Relaxed structures from a DFT study of interstitial O in amorphous In-Ga oxide (In:Ga = 2:1)

They can include metastable forms and reference structures, such as a clean host or a free molecule. Learned potentials proposed many of the starting structures, and made any amorphous part.

A periodic cell (Ga24In48O109), relaxed in r2SCAN:
181
Lattice="13.1454 0 0 0 13.1454 0 0 0 13.1454" pbc="T T T"
In 7.517 0.908 0.106
Ga 4.723 2.716 0.061
Ga 10.699 2.635 0.156
O 11.848 5.978 0.299
O 9.761 8.222 0.51
O 4.647 6.556 0.599
O 11.244 10.781 0.61
O 3.352 11.689 0.551
In 12.047 12.745 0.592
O 8.933 12.697 0.724
O 2.329 8.711 0.822
O 5.885 12.733 0.777
O 1.476 5.689 0.906
O 7.27 9.754 0.896
O 0.609 0.932 0.984
O 3.732 1.158 0.973
O 9.002 2.231 1.005
O 7.142 5.422 0.993
In 9.18 10.646 0.982
O 6.279 2.384 1.077
O 3.57 3.783 1.109
In 7.896 7.46 1.182
In 13.026 4.476 1.404
In 5.412 10.796 1.37
Ga 12.543 9.806 1.684
O 0.978 10.952 1.77
O 11.44 3.056 1.924
In 10.885 6.879 1.887
In 2.255 12.977 1.887
In 7.852 3.768 2.075
O 12.812 7.965 2.071
O 4.433 9.355 2.449
In 5.296 0.969 2.475
In 5.292 5.921 2.531
O 11.407 0.055 2.574
In 9.206 0.632 2.578
O 9.311 5.49 2.592
Ga 2.871 3.667 2.76
In 2.396 9.578 2.794
In 12.846 1.665 2.874
O 6.813 7.378 2.896
O 1.067 3.365 2.973
O 9.279 11.364 2.975
O 12.189 5.542 3.165
O 6.257 4.27 3.348
O 9.929 8.09 3.287
O 11.863 10.212 3.414
O 3.873 12.721 3.409
O 7.104 0.725 3.451
O 8.955 2.744 3.638
O 3.583 5.154 3.583
O 6.185 11.066 3.637
O 1.281 0.448 3.717
O 3.943 2.368 3.707
In 10.562 4.092 3.74
Ga 0.292 6.899 3.668
O 1.897 7.894 3.87
Ga 10.927 11.78 3.938
In 5.727 8.851 4.12
In 8.57 6.878 4.383
O 1.548 10.634 4.517
O 11.978 2.595 4.602
Ga 10.901 8.971 4.606
In 8.077 10.974 4.611
Ga 4.687 11.592 4.643
O 9.618 0.193 4.669
O 4.808 7.074 4.737
O 1.232 5.708 4.869
O 7.684 8.853 4.928
Ga 0.792 12.229 4.918
In 5.105 3.768 4.963
Ga 2.97 6.511 4.993
In 7.959 1.62 5.141
O 12.454 7.837 5.059
In 3.111 1.16 5.236
O 4.239 9.934 5.239
In 0.385 3.895 5.279
O 12.161 12.461 5.302
O 9.887 5.268 5.389
O 10.163 10.582 5.362
O 7.284 5.932 5.723
In 1.048 9.017 5.745
In 11.098 1.095 5.942
O 9.938 7.971 6.03
O 6.809 3.162 6.113
O 4.389 12.677 6.132
O 1.828 2.731 6.226
O 4.105 5.21 6.258
Ga 5.66 6.44 6.418
In 11.373 6.501 6.446
O 1.725 13.024 6.355
O 4.431 2.315 6.518
O 2.527 7.723 6.481
O 9.537 2.467 6.642
O 7.404 10.873 6.566
In 8.358 4.443 6.748
O 12.321 4.707 6.786
O 7.295 0.655 6.941
In 8.295 8.976 7.04
O 12.637 9.912 7.011
O 5.866 8.195 7.105
In 3.954 9.145 7.172
In 10.94 11.142 7.254
O 12.326 1.856 7.44
Ga 3.106 12.039 7.443
O 2.124 10.407 7.462
In 3.148 3.901 7.58
O 10.235 13.073 7.625
Ga 5.998 2.087 7.677
In 6.333 12.087 7.774
In 1.043 1.322 7.894
Ga 8.878 1.248 8.015
In 11.28 3.519 8.193
O 6.147 5.711 8.159
O 4.554 11.064 8.249
O 9.54 10.151 8.421
O 9.502 4.747 8.49
O 11.278 6.939 8.517
Ga 0.623 10.01 8.488
O 7.575 2.539 8.666
O 8.248 7.618 8.677
O 2.529 0.035 8.824
O 2.029 5.339 8.823
O 4.761 3.222 8.925
O 5.416 0.67 8.95
O 2.079 2.714 9.041
In 6.163 7.681 9.138
Ga 9.574 6.484 9.16
O 3.915 8.5 9.196
O 0.735 8.348 9.257
O 10.059 2.018 9.407
O 12.952 11.224 9.548
O 7.646 12.225 9.511
Ga 5.658 4.646 9.581
In 2.453 7.157 9.745
O 12.442 3.987 9.861
Ga 1.122 4.168 9.92
Ga 12.32 7.571 9.893
In 3.697 1.623 10.032
O 6.359 9.594 9.98
Ga 8.995 11.001 9.959
O 4.32 5.901 10.195
O 0.085 1.037 10.259
In 4.38 10.342 10.308
In 11.199 0.629 10.407
Ga 6.42 0.19 10.488
In 8.52 3.117 10.487
In 1.326 12.423 10.468
O 7.155 4.666 10.632
O 10.474 11.882 10.695
O 11.177 8.716 10.813
O 5.251 6.83 10.886
O 2.416 10.661 10.9
O 9.937 6.405 10.963
O 13.141 6.4 11.058
O 7.729 1.253 11.263
O 5.234 12.083 11.283
O 1.891 3.708 11.541
O 8.848 9.89 11.52
In 11.934 10.509 11.452
O 2.527 0.648 11.614
In 11.55 5 11.56
O 5.012 1.471 11.743
Ga 9.62 8.078 11.758
O 9.935 3.673 11.939
O 2.581 7.136 11.881
O 4.82 4.17 12.045
In 6.838 9.39 11.956
In 0.815 1.943 12.155
O 7.602 7.455 12.203
O 0.184 11.932 12.245
In 6.329 5.624 12.305
O 11.229 1.029 12.498
O 4.803 9.48 12.527
Ga 4.238 13.064 12.648
In 3.022 5.129 12.699
O 12.543 3.386 12.757
O 13.12 9.259 12.817
In 1.764 10.47 12.886
In 0.567 7.282 13.05
Ga 3.794 8.037 13.088

A periodic cell (Ga24In48O109), relaxed in HSE06:
181
Lattice="13.1454 0 0 0 13.1454 0 0 0 13.1454" pbc="T T T"
In 7.479 0.842 0.131
Ga 4.662 2.7 0.068
Ga 10.653 2.637 0.184
O 11.846 6.012 0.291
O 9.758 8.21 0.509
O 3.33 11.692 0.542
O 4.621 6.526 0.625
O 11.234 10.779 0.645
In 12.03 12.745 0.589
O 8.895 12.647 0.744
O 2.349 8.718 0.812
O 7.259 9.862 0.839
O 5.843 12.728 0.791
O 1.441 5.714 0.886
O 0.58 0.939 0.973
O 3.697 1.123 0.99
O 7.075 5.23 0.988
In 9.172 10.604 1.049
O 8.963 2.175 1.054
O 6.216 2.331 1.072
O 3.442 3.709 1.083
In 8.054 7.097 1.216
In 5.382 10.76 1.242
In 13.006 4.5 1.392
Ga 12.56 9.842 1.703
O 1.001 10.951 1.772
O 11.403 3.098 1.924
In 10.96 6.981 1.897
In 2.227 12.972 1.88
In 7.703 3.614 2.109
O 12.847 8.011 2.097
In 5.262 0.921 2.474
O 9.298 5.684 2.494
O 4.431 9.453 2.483
O 11.401 0.071 2.562
In 9.189 0.567 2.565
In 5.28 5.964 2.577
Ga 2.846 3.677 2.773
O 6.833 7.399 2.829
In 2.394 9.573 2.783
In 12.828 1.687 2.863
O 1.033 3.385 2.964
O 9.288 11.385 3.018
O 12.187 5.581 3.144
O 9.985 8.171 3.309
O 7.113 0.85 3.404
O 6.192 4.286 3.376
O 11.9 10.259 3.439
O 3.541 5.188 3.549
O 3.855 12.756 3.48
O 1.249 0.444 3.676
O 3.924 2.386 3.715
O 8.904 2.903 3.688
In 10.546 4.159 3.668
Ga 0.305 6.914 3.687
O 6.222 11.103 3.706
O 1.909 7.9 3.867
Ga 10.95 11.81 3.947
In 5.742 8.871 4.089
In 8.597 6.957 4.365
O 1.556 10.639 4.513
O 9.629 0.282 4.641
O 11.969 2.633 4.581
Ga 10.949 9.016 4.634
In 8.092 10.943 4.644
O 4.827 7.078 4.695
Ga 4.7 11.582 4.66
O 1.226 5.713 4.874
O 7.677 8.853 4.942
Ga 0.802 12.24 4.897
In 5.103 3.742 4.988
Ga 2.974 6.521 4.971
In 7.975 1.648 5.133
O 12.483 7.86 5.083
In 3.156 1.14 5.225
In 0.375 3.905 5.283
O 9.916 5.337 5.308
O 4.271 9.925 5.258
O 12.176 12.509 5.29
O 10.19 10.621 5.378
O 7.317 5.966 5.687
In 1.075 9.04 5.749
In 11.115 1.136 5.928
O 9.967 8.005 6.038
O 6.833 3.177 6.137
O 1.845 2.756 6.215
O 4.126 5.207 6.24
O 4.419 12.656 6.166
O 1.763 13.041 6.318
Ga 5.687 6.445 6.389
In 11.384 6.516 6.439
O 4.45 2.302 6.507
O 2.543 7.738 6.458
O 9.555 2.493 6.647
In 8.412 4.474 6.646
O 7.458 10.862 6.608
O 12.297 4.71 6.772
O 7.303 0.658 6.921
O 12.665 9.963 7.012
O 5.847 8.181 7.104
In 8.345 8.983 7.06
In 3.962 9.145 7.179
In 10.954 11.17 7.265
O 12.348 1.87 7.438
O 2.144 10.415 7.467
Ga 3.131 12.037 7.464
In 3.159 3.91 7.575
O 10.239 13.096 7.58
Ga 6.019 2.075 7.679
In 1.08 1.346 7.822
In 6.342 12.084 7.757
Ga 8.898 1.264 8.001
O 6.167 5.722 8.138
In 11.278 3.522 8.194
O 4.577 11.058 8.277
O 9.522 4.787 8.394
O 9.587 10.158 8.426
O 11.288 6.963 8.5
Ga 0.646 10.008 8.494
O 7.582 2.468 8.709
O 8.253 7.625 8.666
O 2.497 0.041 8.811
O 2.032 5.329 8.818
O 4.768 3.218 8.898
O 5.415 0.659 8.951
O 2.083 2.709 9.029
Ga 9.587 6.49 9.134
In 6.165 7.68 9.119
O 0.763 8.333 9.237
O 3.911 8.499 9.197
O 10.062 2.013 9.428
Ga 5.687 4.641 9.533
O 7.623 12.161 9.522
O 12.984 11.205 9.574
In 2.48 7.138 9.734
O 12.427 4.009 9.852
Ga 1.11 4.161 9.906
Ga 12.349 7.558 9.872
In 3.699 1.617 10.019
Ga 8.997 10.962 9.97
O 6.345 9.526 10.064
O 4.353 5.883 10.169
O 0.046 1.032 10.346
In 4.402 10.326 10.333
Ga 6.413 0.142 10.478
In 11.172 0.635 10.47
In 8.485 3.046 10.533
In 1.317 12.439 10.481
O 7.121 4.589 10.655
O 10.474 11.868 10.7
O 5.265 6.786 10.85
O 11.248 8.705 10.828
O 9.955 6.41 10.937
O 2.439 10.69 10.915
O 13.133 6.388 11.052
O 7.693 1.2 11.3
O 5.198 12.095 11.288
In 11.952 10.512 11.446
O 1.843 3.717 11.537
O 8.855 9.78 11.457
O 2.513 0.659 11.602
In 11.541 4.989 11.572
O 4.963 1.484 11.746
Ga 9.703 8.071 11.764
O 2.587 7.113 11.866
O 9.909 3.663 11.953
In 6.878 9.243 12.012
O 4.754 4.165 12.075
In 0.807 1.958 12.169
In 6.273 5.574 12.311
O 7.588 7.321 12.31
O 0.174 11.922 12.262
O 11.148 1.018 12.545
O 4.818 9.436 12.547
Ga 4.193 13.076 12.633
In 2.978 5.111 12.717
O 12.51 3.383 12.772
O 13.13 9.265 12.83
In 1.766 10.463 12.88
In 0.559 7.289 13.01
Ga 3.789 8 13.084

A periodic cell (Ga24In48O109, charge -1, net moment 1 μB), relaxed in r2SCAN:
181
Lattice="13.1454 0 0 0 13.1454 0 0 0 13.1454" pbc="T T T"
Ga 4.715 2.758 0.025
In 7.503 0.84 0.104
Ga 10.671 2.613 0.179
O 11.859 5.993 0.319
O 3.318 11.714 0.522
O 9.824 8.252 0.581
O 11.244 10.767 0.642
In 12.021 12.731 0.585
O 4.566 6.528 0.662
O 2.407 8.662 0.709
O 8.916 12.617 0.709
O 5.848 12.74 0.77
O 7.064 5.277 0.936
O 1.451 5.697 0.944
O 7.238 9.755 0.874
O 0.579 0.918 0.988
O 3.693 1.169 0.974
O 8.988 2.153 1.026
O 6.255 2.353 1.027
In 9.159 10.553 0.999
O 3.574 3.774 1.126
In 8.059 7.147 1.236
In 5.393 10.77 1.268
In 13.001 4.476 1.42
Ga 12.548 9.814 1.707
O 1 10.91 1.763
O 11.405 3.075 1.942
In 10.973 6.951 1.929
In 2.243 12.963 1.888
In 7.764 3.664 2.059
O 12.882 7.987 2.12
In 5.268 0.959 2.456
O 9.285 5.62 2.5
O 4.413 9.462 2.503
O 11.391 0.047 2.568
In 9.178 0.54 2.561
In 5.267 5.921 2.556
In 2.374 9.501 2.724
Ga 2.861 3.643 2.775
O 6.817 7.376 2.839
In 12.821 1.658 2.882
O 1.049 3.356 2.967
O 9.281 11.335 3.002
O 12.184 5.552 3.197
O 6.168 4.199 3.293
O 7.111 0.78 3.393
O 9.994 8.12 3.36
O 3.873 12.707 3.41
O 11.895 10.221 3.452
O 8.926 2.817 3.639
O 3.56 5.117 3.627
O 1.27 0.436 3.709
O 3.918 2.338 3.708
In 10.53 4.125 3.736
Ga 0.31 6.889 3.723
O 6.232 11.071 3.693
O 1.921 7.874 3.899
Ga 10.933 11.775 3.952
In 5.737 8.84 4.072
In 8.597 6.917 4.39
O 1.574 10.619 4.504
O 11.958 2.602 4.605
Ga 4.69 11.562 4.63
O 9.614 0.209 4.66
O 4.81 7.067 4.717
Ga 10.945 8.989 4.685
In 8.096 10.905 4.665
O 1.233 5.696 4.913
Ga 0.794 12.205 4.906
In 5.089 3.744 4.966
Ga 2.987 6.491 5.029
O 7.653 8.805 4.989
In 7.977 1.616 5.12
O 12.475 7.834 5.113
In 3.102 1.132 5.233
In 0.365 3.884 5.304
O 4.306 9.91 5.288
O 12.169 12.484 5.277
O 9.876 5.293 5.388
O 10.184 10.597 5.403
O 7.243 5.85 5.492
In 1.086 9.03 5.765
In 11.092 1.085 5.952
O 6.795 3.086 6.069
O 9.931 7.991 6.101
O 4.372 12.66 6.119
O 1.817 2.723 6.238
O 4.114 5.215 6.286
Ga 5.724 6.368 6.384
O 1.712 13.009 6.352
O 4.403 2.302 6.517
In 11.351 6.491 6.481
O 2.546 7.712 6.517
O 7.428 10.813 6.633
O 9.53 2.455 6.659
In 8.245 4.473 6.785
O 12.307 4.7 6.807
O 7.307 0.621 6.929
O 12.637 9.911 7.03
In 8.248 8.909 7.142
O 5.842 8.043 7.214
In 3.985 9.136 7.191
In 10.915 11.099 7.335
O 12.32 1.852 7.445
Ga 3.106 12.028 7.44
O 2.124 10.393 7.46
In 3.15 3.894 7.602
O 10.24 13.05 7.641
Ga 5.988 2.065 7.651
In 6.349 12.071 7.783
In 1.042 1.32 7.887
O 6.5 5.317 7.852
Ga 8.867 1.23 8.018
In 11.248 3.503 8.193
O 4.564 11.072 8.251
O 9.499 4.73 8.5
O 11.24 6.943 8.541
Ga 0.636 9.97 8.51
O 9.517 10.094 8.489
O 7.553 2.5 8.684
O 2.519 0.029 8.818
O 1.984 5.318 8.805
O 8.141 7.54 8.776
O 5.408 0.66 8.93
O 4.771 3.207 8.914
O 2.063 2.71 9.059
Ga 9.541 6.453 9.205
O 3.882 8.611 9.239
In 6.021 7.681 9.288
O 0.759 8.298 9.257
O 10.039 1.996 9.421
Ga 5.811 4.621 9.405
O 7.658 12.236 9.527
O 12.946 11.187 9.558
O 4.632 6.056 9.651
In 2.557 7.104 9.669
O 12.414 3.956 9.871
Ga 1.09 4.171 9.937
Ga 12.335 7.532 9.9
In 3.692 1.632 10.021
O 6.405 9.641 10.011
Ga 8.94 10.947 10.022
O 0.055 1.014 10.264
In 4.423 10.409 10.341
In 11.171 0.593 10.407
Ga 6.421 0.214 10.466
In 8.517 3.115 10.497
In 1.311 12.417 10.467
O 7.167 4.689 10.628
O 10.454 11.845 10.705
O 11.208 8.681 10.844
O 2.426 10.679 10.888
O 9.993 6.376 10.984
O 13.138 6.35 11.067
O 7.706 1.268 11.278
O 5.358 7.322 11.345
O 5.196 12.167 11.266
In 11.926 10.488 11.467
O 2.502 0.658 11.603
O 1.838 3.709 11.565
In 11.546 4.973 11.586
O 8.847 9.831 11.562
O 4.974 1.522 11.735
O 2.596 7.04 11.79
Ga 9.669 8.042 11.821
O 9.91 3.66 11.973
O 4.732 4.221 11.982
In 6.839 9.184 11.989
In 0.786 1.929 12.157
O 0.173 11.915 12.249
In 6.245 5.652 12.254
O 7.809 7.344 12.29
O 11.203 1.016 12.498
O 4.807 9.581 12.564
Ga 4.193 13.109 12.641
O 12.515 3.367 12.784
In 2.972 5.114 12.755
O 13.124 9.242 12.834
Ga 3.886 7.978 12.892
In 1.779 10.444 12.866
In 0.599 7.275 13.019

A periodic cell (Ga24In48O109, charge -1, net moment 1 μB), relaxed in HSE06:
181
Lattice="13.1454 0 0 0 13.1454 0 0 0 13.1454" pbc="T T T"
Ga 4.68 2.745 0.031
In 7.48 0.818 0.125
Ga 10.642 2.613 0.212
O 11.834 5.999 0.325
O 3.309 11.71 0.515
O 9.799 8.254 0.586
In 12.036 12.724 0.591
O 4.58 6.512 0.686
O 2.433 8.669 0.715
O 11.244 10.765 0.664
O 8.871 12.586 0.727
O 7.228 9.825 0.827
O 5.83 12.732 0.778
O 7.146 5.204 0.888
O 1.42 5.703 0.912
O 0.576 0.92 0.982
O 3.683 1.133 0.988
O 6.215 2.329 1.03
In 9.16 10.538 1.037
O 8.96 2.125 1.069
O 3.456 3.702 1.087
In 8.077 7.062 1.227
In 5.357 10.754 1.179
In 12.98 4.492 1.422
Ga 12.557 9.826 1.72
O 1.018 10.898 1.765
In 10.976 6.99 1.935
In 2.237 12.957 1.883
O 11.386 3.091 1.953
In 7.686 3.603 2.083
O 12.871 8.003 2.129
In 9.166 0.488 2.549
In 5.257 0.926 2.453
O 9.306 5.704 2.523
O 4.42 9.566 2.546
O 11.395 0.051 2.557
In 5.234 5.995 2.617
In 2.384 9.499 2.72
Ga 2.843 3.648 2.775
O 6.815 7.415 2.795
In 12.813 1.671 2.877
O 1.027 3.367 2.964
O 9.289 11.337 3.03
O 12.178 5.571 3.19
O 6.109 4.243 3.274
O 7.119 0.851 3.364
O 10.014 8.166 3.375
O 11.916 10.244 3.466
O 3.872 12.733 3.46
O 3.517 5.142 3.597
O 1.254 0.428 3.67
O 3.916 2.354 3.708
O 8.875 2.934 3.683
In 10.521 4.158 3.726
Ga 0.3 6.901 3.73
O 6.272 11.095 3.78
O 1.913 7.88 3.882
Ga 10.953 11.792 3.951
In 5.753 8.867 4.078
In 8.617 6.946 4.379
O 1.577 10.622 4.505
O 9.63 0.267 4.629
O 11.963 2.621 4.601
Ga 4.703 11.558 4.649
O 4.807 7.076 4.666
Ga 10.97 9.01 4.696
In 8.122 10.875 4.702
O 1.22 5.707 4.913
Ga 0.805 12.216 4.886
In 5.101 3.731 4.962
Ga 2.976 6.502 5.004
O 7.655 8.795 5.01
In 7.995 1.629 5.109
O 12.487 7.848 5.13
In 3.15 1.12 5.221
In 0.365 3.897 5.301
O 4.329 9.908 5.313
O 12.184 12.515 5.263
O 9.89 5.329 5.38
O 10.207 10.62 5.411
O 7.253 5.868 5.46
In 1.09 9.047 5.76
In 11.107 1.106 5.945
O 6.811 3.083 6.063
O 9.958 8.012 6.109
O 4.39 12.651 6.144
O 1.835 2.748 6.222
O 4.131 5.207 6.254
O 1.746 13.028 6.313
Ga 5.736 6.357 6.368
O 4.42 2.3 6.505
In 11.356 6.495 6.488
O 2.543 7.728 6.484
O 9.543 2.461 6.658
In 8.263 4.491 6.736
O 7.474 10.792 6.676
O 12.3 4.699 6.8
O 7.308 0.615 6.915
O 12.659 9.945 7.037
O 5.796 8.009 7.216
In 8.307 8.911 7.163
In 3.976 9.128 7.197
In 10.933 11.117 7.333
O 12.335 1.844 7.458
O 2.135 10.399 7.466
Ga 3.12 12.027 7.453
Ga 6.005 2.05 7.645
In 3.173 3.901 7.595
O 10.232 13.053 7.584
In 1.08 1.343 7.809
O 6.526 5.292 7.816
In 6.362 12.06 7.777
Ga 8.883 1.232 7.999
In 11.253 3.501 8.193
O 4.578 11.07 8.263
O 9.517 4.747 8.441
O 11.239 6.958 8.539
Ga 0.653 9.963 8.519
O 9.566 10.104 8.496
O 7.561 2.452 8.699
O 2.484 0.032 8.804
O 2.008 5.306 8.815
O 8.138 7.534 8.759
O 5.408 0.651 8.934
O 4.779 3.205 8.899
O 2.072 2.7 9.036
Ga 9.543 6.445 9.194
O 3.861 8.606 9.24
In 6.014 7.686 9.277
O 0.764 8.285 9.255
O 10.043 1.979 9.431
Ga 5.835 4.619 9.371
O 7.65 12.201 9.533
O 4.661 6.053 9.636
O 12.977 11.168 9.585
In 2.566 7.089 9.68
O 12.411 3.977 9.862
Ga 1.089 4.15 9.918
Ga 12.333 7.532 9.902
In 3.694 1.626 10.008
O 6.373 9.611 10.034
Ga 8.971 10.95 10.022
In 4.416 10.402 10.343
O 0.029 1.019 10.371
Ga 6.418 0.181 10.462
In 11.157 0.625 10.491
In 8.499 3.06 10.518
In 1.298 12.435 10.48
O 7.159 4.633 10.626
O 10.477 11.854 10.707
O 11.227 8.677 10.869
O 2.439 10.711 10.905
O 9.994 6.376 10.972
O 13.112 6.353 11.079
O 7.68 1.235 11.304
O 5.364 7.25 11.323
O 5.189 12.159 11.277
O 8.85 9.8 11.52
In 11.941 10.485 11.466
O 2.505 0.663 11.592
O 1.822 3.71 11.551
In 11.537 4.961 11.596
O 4.942 1.527 11.735
O 2.598 7.021 11.793
Ga 9.671 8.038 11.825
O 9.909 3.628 11.969
O 4.717 4.224 12.022
In 6.86 9.168 11.989
In 0.803 1.948 12.184
In 6.257 5.609 12.255
O 7.8 7.332 12.304
O 0.172 11.896 12.267
O 4.814 9.528 12.549
O 11.135 0.997 12.565
Ga 4.168 13.114 12.627
O 12.501 3.363 12.802
In 2.952 5.102 12.757
O 13.14 9.238 12.839
Ga 3.884 7.942 12.9
In 1.783 10.43 12.864
In 0.571 7.268 13.001

A periodic cell (Ga24In48O109, charge -2), relaxed in r2SCAN:
181
Lattice="13.1454 0 0 0 13.1454 0 0 0 13.1454" pbc="T T T"
Ga 4.72 2.799 0.013
In 7.489 0.849 0.096
Ga 10.651 2.605 0.188
O 11.852 5.993 0.323
O 3.298 11.749 0.517
O 9.857 8.28 0.61
O 11.247 10.772 0.637
In 12.044 12.727 0.585
O 4.513 6.541 0.699
O 2.445 8.66 0.668
O 8.87 12.587 0.69
O 5.835 12.758 0.771
O 7.046 5.276 0.93
O 1.439 5.706 0.949
O 7.223 9.726 0.881
O 0.579 0.93 0.985
O 3.683 1.186 0.983
O 8.98 2.134 1.05
O 6.25 2.369 1.017
In 9.152 10.526 0.97
O 3.556 3.776 1.118
In 8.078 7.13 1.245
In 5.387 10.778 1.235
In 12.994 4.482 1.418
Ga 12.549 9.81 1.697
O 0.999 10.903 1.754
O 11.396 3.081 1.948
In 10.988 6.962 1.938
In 2.246 12.975 1.891
In 7.753 3.665 2.063
O 12.9 7.989 2.13
In 9.162 0.483 2.539
In 5.261 0.979 2.451
O 9.29 5.631 2.492
O 4.408 9.539 2.542
O 11.389 0.043 2.555
In 5.261 5.936 2.558
In 2.366 9.477 2.689
Ga 2.858 3.654 2.774
O 6.819 7.386 2.836
In 12.814 1.662 2.881
O 1.045 3.362 2.964
O 9.285 11.318 2.996
O 12.187 5.555 3.207
O 6.141 4.196 3.277
O 7.116 0.793 3.364
O 10.007 8.112 3.386
O 11.899 10.211 3.448
O 3.879 12.73 3.434
O 3.547 5.134 3.62
O 1.268 0.442 3.696
O 3.916 2.352 3.706
O 8.906 2.864 3.663
In 10.532 4.13 3.738
Ga 0.317 6.891 3.735
O 6.258 11.081 3.729
O 1.929 7.877 3.906
Ga 10.944 11.767 3.941
In 5.737 8.845 4.077
In 8.594 6.925 4.399
O 1.583 10.618 4.494
O 9.62 0.21 4.64
O 11.963 2.602 4.609
Ga 4.698 11.558 4.632
O 4.818 7.073 4.726
Ga 10.955 8.988 4.706
In 8.117 10.878 4.687
O 1.235 5.702 4.928
Ga 0.807 12.206 4.891
In 5.099 3.749 4.971
Ga 3.001 6.491 5.036
O 7.646 8.793 5.01
In 7.986 1.596 5.103
O 12.484 7.836 5.129
In 3.127 1.133 5.233
O 12.184 12.493 5.245
In 0.37 3.888 5.312
O 4.327 9.914 5.32
O 9.882 5.3 5.393
O 10.203 10.604 5.407
O 7.236 5.834 5.458
In 1.107 9.04 5.771
In 11.101 1.069 5.95
O 6.808 3.054 6.044
O 9.925 7.998 6.128
O 4.386 12.655 6.129
O 1.831 2.737 6.244
O 4.122 5.21 6.271
O 1.728 13.011 6.335
Ga 5.747 6.348 6.421
O 4.409 2.307 6.511
In 11.351 6.495 6.494
O 2.559 7.713 6.528
O 9.544 2.439 6.662
In 8.269 4.447 6.748
O 7.452 10.793 6.662
O 12.29 4.688 6.806
O 7.317 0.596 6.907
O 12.637 9.906 7.041
In 8.194 8.866 7.193
In 4.007 9.128 7.215
O 5.864 8.025 7.255
In 10.895 11.059 7.37
Ga 3.109 12.022 7.439
O 12.328 1.83 7.45
O 2.123 10.389 7.458
Ga 5.992 2.063 7.639
In 3.165 3.942 7.641
O 10.237 13.024 7.615
O 6.553 5.218 7.787
In 6.349 12.061 7.776
In 1.07 1.344 7.857
Ga 8.869 1.197 8.014
In 11.243 3.48 8.196
O 4.564 11.074 8.259
O 9.494 4.699 8.517
O 11.227 6.931 8.549
Ga 0.645 9.95 8.522
O 9.499 10.057 8.523
O 7.558 2.448 8.68
O 2.512 0.033 8.807
O 1.877 5.311 8.756
O 8.099 7.497 8.823
O 5.413 0.648 8.914
O 4.785 3.179 8.907
O 2.067 2.713 9.075
Ga 9.522 6.43 9.216
O 4.554 6.031 9.35
O 0.767 8.274 9.256
O 3.863 8.646 9.272
O 10.036 1.974 9.42
Ga 5.769 4.66 9.352
In 5.922 7.667 9.378
O 7.676 12.246 9.521
In 2.608 7.046 9.621
O 12.946 11.173 9.561
O 12.392 3.929 9.884
Ga 1.064 4.173 9.944
Ga 12.34 7.511 9.901
In 3.703 1.625 10.01
O 6.42 9.658 10.011
Ga 8.916 10.924 10.048
O 0.039 1.018 10.303
Ga 6.441 0.229 10.445
In 11.156 0.593 10.441
In 4.442 10.441 10.366
In 8.505 3.144 10.461
In 1.3 12.43 10.46
O 7.132 4.711 10.589
O 10.45 11.832 10.698
O 11.219 8.669 10.853
O 2.429 10.71 10.876
O 10.03 6.363 10.978
O 13.135 6.327 11.071
O 7.699 1.294 11.275
O 5.193 12.223 11.255
O 5.434 7.454 11.499
In 11.927 10.483 11.469
O 2.503 0.67 11.595
O 1.823 3.74 11.576
In 11.537 4.957 11.595
O 8.843 9.825 11.598
O 4.958 1.562 11.742
O 2.613 7.037 11.754
Ga 9.69 8.027 11.841
O 9.889 3.644 11.974
O 4.73 4.269 11.977
In 6.819 9.116 12
In 0.804 1.946 12.16
In 6.254 5.694 12.233
O 0.177 11.909 12.246
O 7.915 7.306 12.307
O 11.16 0.996 12.526
O 4.778 9.691 12.569
Ga 4.184 13.142 12.641
O 12.499 3.353 12.792
In 2.978 5.149 12.771
Ga 3.96 7.988 12.812
O 13.132 9.24 12.838
In 1.801 10.442 12.852
In 0.626 7.277 12.992
